Relaxed crystal structures

AgPtTeO6 (C2/c), relaxed in r2SCAN:
{"group": "C2/c", "cell": {"a": 5.298, "b": 8.891, "c": 9.652, "beta": 95.98}, "sites": [["Ag", "4a", 0, 0, 0], ["Pt", "4e", 0, 0.3301, 0.25], ["Te", "4e", 0, 0.6638, 0.25], ["O", "8f", 0.1182, 0.499, 0.6407], ["O", "8f", 0.1609, 0.1855, 0.6391], ["O", "8f", 0.1729, 0.1797, 0.1353]]}

Ca2NiTeO6 (P21/c), relaxed in r2SCAN:
{"group": "P2_1/c", "cell": {"a": 5.414, "b": 5.56, "c": 9.372, "beta": 124.82}, "sites": [["Ca", "4e", 0.2348, 0.0533, 0.7483], ["Ni", "2a", 0, 0, 0], ["Te", "2d", 0.5, 0, 0.5], ["O", "4e", 0.1663, 0.1943, 0.4547], ["O", "4e", 0.2591, 0.7148, 0.4495], ["O", "4e", 0.3517, 0.0301, 0.2587]]}

Cr2TeO6 (P42/mnm), relaxed in r2SCAN:
{"group": "P4_2/mnm", "cell": {"a": 4.558, "c": 9.01}, "sites": [["Cr", "4e", 0, 0, 0.3352], ["Te", "2a", 0, 0, 0], ["O", "4f", 0.3006, 0.3006, 0], ["O", "8j", 0.3072, 0.3072, 0.3361]]}

Ni2HTeO6 (P1), relaxed in r2SCAN:
{"group": "P1", "cell": {"a": 4.89, "b": 5.084, "c": 5.424, "alpha": 63.95, "beta": 89.54, "gamma": 61.01}, "sites": [["Ni", "1a", 0, 0, 0], ["Ni", "1a", 0.4686, 0.0476, 0.4561], ["H", "1a", 0.3925, 0.5213, 0.7099], ["Te", "1a", 0.793, 0.4072, 0.4042], ["O", "1a", 0.0833, 0.2056, 0.2112], ["O", "1a", 0.1883, 0.2125, 0.671], ["O", "1a", 0.4016, 0.5292, 0.2019], ["O", "1a", 0.5869, 0.5328, 0.6981], ["O", "1a", 0.7178, 0.8634, 0.2281], ["O", "1a", 0.8339, 0.9683, 0.6621]]}

Ni2HTeO6 (P1), relaxed in r2SCAN:
{"group": "P1", "cell": {"a": 5.226, "b": 5.171, "c": 4.854, "alpha": 89.68, "beta": 101.14, "gamma": 120.79}, "sites": [["Te", "1a", 0, 0, 0], ["Ni", "1a", 0.3432, 0.6821, 0.0193], ["Ni", "1a", 0.6655, 0.3461, 0.0113], ["O", "1a", 0.3839, 0.0562, 0.2108], ["O", "1a", 0.0658, 0.3486, 0.2507], ["O", "1a", 0.7294, 0.6968, 0.2137], ["O", "1a", 0.6423, 0.0073, 0.8139], ["O", "1a", 0.9392, 0.6357, 0.8118], ["O", "1a", 0.2558, 0.3027, 0.7861], ["H", "1a", 0.1345, 0.3411, 0.4579]]}

Hg2NiTeO6 (R-3), relaxed in r2SCAN:
{"group": "R-3", "cell": {"a": 5.49, "c": 13.614}, "sites": [["Hg", "6c", 0, 0, 0.2499], ["Ni", "3a", 0, 0, 0], ["Te", "3b", 0, 0, 0.5], ["O", "18f", 0.0159, 0.4134, 0.2484]]}

FeCrTeO6 (P42nm), relaxed in r2SCAN:
{"group": "P4_2nm", "cell": {"a": 4.593, "c": 9.027}, "sites": [["Fe", "2a", 0, 0, 0], ["Cr", "2a", 0, 0, 0.3284], ["Te", "2a", 0, 0, 0.6637], ["O", "4c", 0.195, 0.195, 0.8243], ["O", "4c", 0.2019, 0.2019, 0.1645], ["O", "4c", 0.1902, 0.1902, 0.4994]]}
